Relaxed structures: Im-3m Na(111) on P63/mmc V2GaC(0001)

1 cell of Na(111) on 4 of V2GaC(0001), with [1-10] along [11-20]; the film is strained by −1.6% and −1.6% in the plane and +1.5% along its normal. The learned potential PET-MAD placed the film on the substrate, for up to three pairs of terminations. DFT then relaxed up to 6 Å on each side of the interface, with the rest of the substrate held and the rest of the film rigid, and the same atoms of each slab alone.

The interface (C8Ga8Na10V16), relaxed in r2SCAN+rVV10:
42
Lattice="5.8241 0 0 -2.912 5.0438 0 0 0 38.4" pbc="T T F"
Ga 0.001 1.687 7.664
Ga 2.913 1.687 7.664
Ga -1.455 4.208 7.664
Ga 1.457 4.208 7.664
V 1.456 0.843 9.749
V 4.368 0.843 9.749
V 0 3.365 9.749
V 2.912 3.365 9.749
C -0.002 0.003 10.85
C 2.91 0.003 10.85
C -1.458 2.525 10.85
C 1.454 2.525 10.85
V -0.001 1.684 11.952
V 2.911 1.684 11.952
V -1.457 4.206 11.952
V 1.455 4.206 11.952
Ga 1.45 0.846 14.027
Ga 4.362 0.846 14.028
Ga -0.006 3.368 14.027
Ga 2.906 3.369 14.027
V 0.002 1.681 16.122
V 2.911 1.683 16.121
V -1.455 4.205 16.121
V 1.458 4.204 16.12
C 2.911 0.004 17.238
C -1.454 2.522 17.238
C 1.453 2.523 17.242
C -2.91 5.043 17.238
V 1.45 0.844 18.29
V 4.37 0.84 18.279
V -0.005 3.373 18.281
V 2.911 3.357 18.282
Na 3.047 1.428 21.042
Na 2.965 4.743 21.032
Na 0.137 2.956 21.23
Na -0.791 5.034 23.916
Na 2.14 3.341 24.592
Na -0.765 1.642 25.972
Na -0.765 5.005 27.237
Na 2.148 3.325 28.524
Na -0.763 1.646 29.526
Na -0.755 5.005 30.773

The strained slab of Im-3m Na(111) alone (Na10), relaxed in r2SCAN+rVV10:
10
Lattice="5.8241 0 0 -2.912 5.0438 0 0 0 24" pbc="T T F"
Na -0.663 4.368 6.636
Na 2.24 2.709 7.988
Na 5.152 1.033 8.869
Na -0.666 4.404 10.193
Na 2.251 2.72 11.521
Na 5.165 1.038 12.564
Na -0.659 4.4 13.829
Na 2.255 2.72 15.116
Na 5.167 1.041 16.118
Na -0.649 4.401 17.364

The interface (C8Ga8Na10V16), relaxed in r2SCAN+rVV10:
42
Lattice="5.8241 0 0 -2.912 5.0438 0 0 0 38.4" pbc="T T F"
V -0.001 1.68 7.676
V 2.911 1.68 7.676
V -1.457 4.202 7.676
V 1.455 4.202 7.676
C 0.001 0 8.718
C 2.913 0 8.718
C -1.455 2.522 8.718
C 1.457 2.522 8.718
V 1.458 0.841 9.819
V 4.37 0.841 9.819
V 0.002 3.362 9.819
V 2.914 3.362 9.819
Ga 0 1.681 11.918
Ga 2.912 1.681 11.918
Ga -1.456 4.203 11.918
Ga 1.456 4.203 11.918
V 1.455 0.841 13.995
V 4.367 0.848 13.996
V -0.007 3.36 13.996
V 2.916 3.36 13.997
C 0.002 0.003 15.101
C 2.907 0.003 15.102
C 1.454 2.517 15.101
C 4.366 2.523 15.121
V 0.005 1.677 16.209
V 2.907 1.678 16.212
V -1.456 4.21 16.211
V 1.456 4.202 16.168
Ga 4.363 0.76 18.305
Ga 0.056 3.401 18.305
Ga 2.841 3.408 18.31
Ga 1.451 0.852 18.437
Na 4.351 2.513 20.666
Na 1.437 4.191 20.927
Na 1.429 0.821 21.831
Na 4.321 2.464 23.84
Na 1.408 4.144 24.584
Na 1.403 0.782 25.948
Na 4.315 2.464 27.213
Na 1.403 4.146 28.5
Na 1.401 0.786 29.502
Na 4.32 2.472 30.748
